Relaxed structures from a DFT study of the gas-phase ligand exchange BBr3 + Zn(C2H5)2 → BBr2CH2CH3 + Zn(C2H5)Br

They can include metastable forms and fragments. Learned potentials proposed many of the starting structures.

A free molecule (1 B, 2 Br, 2 C and 5 H atoms, singlet), relaxed in ωB97X-D3(BJ):
10
pbc="F F F"
C 0.761 0.259 1
H 0.192 1.088 1.447
H 1.16 -0.359 1.819
H 1.614 0.703 0.464
C -0.113 -0.571 0.059
H 0.452 -1.427 -0.355
H -0.945 -1.049 0.61
B -0.758 0.158 -1.16
Br -0.504 2.016 -1.502
Br -1.859 -0.818 -2.381

A free molecule (1 Br, 2 C, 5 H and 1 Zn atoms, singlet), relaxed in ωB97X-D3(BJ):
9
pbc="F F F"
Zn -1.023 -0.323 1.432
Br -2.298 -1.444 2.9
C 0.071 0.648 0.153
H -0.534 1.486 -0.233
H 0.903 1.111 0.711
C 0.611 -0.201 -1.008
H -0.2 -0.651 -1.603
H 1.223 0.403 -1.699
H 1.248 -1.028 -0.652

The products' complex (1 B, 3 Br, 4 C, 10 H and 1 Zn atoms, singlet), relaxed in ωB97X-D3(BJ):
19
pbc="F F F"
Br 0.712 -0.223 1.622
B -1.163 0.266 0.91
Br -1.228 -0.622 -0.951
Br -1.012 2.285 0.486
Zn 0.839 0.945 -0.699
C -2.357 -0.099 1.866
H -3.288 0.265 1.398
H -2.235 0.482 2.797
C -2.477 -1.592 2.187
H -2.626 -2.187 1.273
H -1.566 -1.969 2.68
H -3.327 -1.789 2.858
C 2.329 1.304 -1.918
H 3.08 1.902 -1.374
H 1.955 1.947 -2.732
C 2.964 0.028 -2.486
H 3.369 -0.618 -1.69
H 3.797 0.254 -3.175
H 2.234 -0.577 -3.05
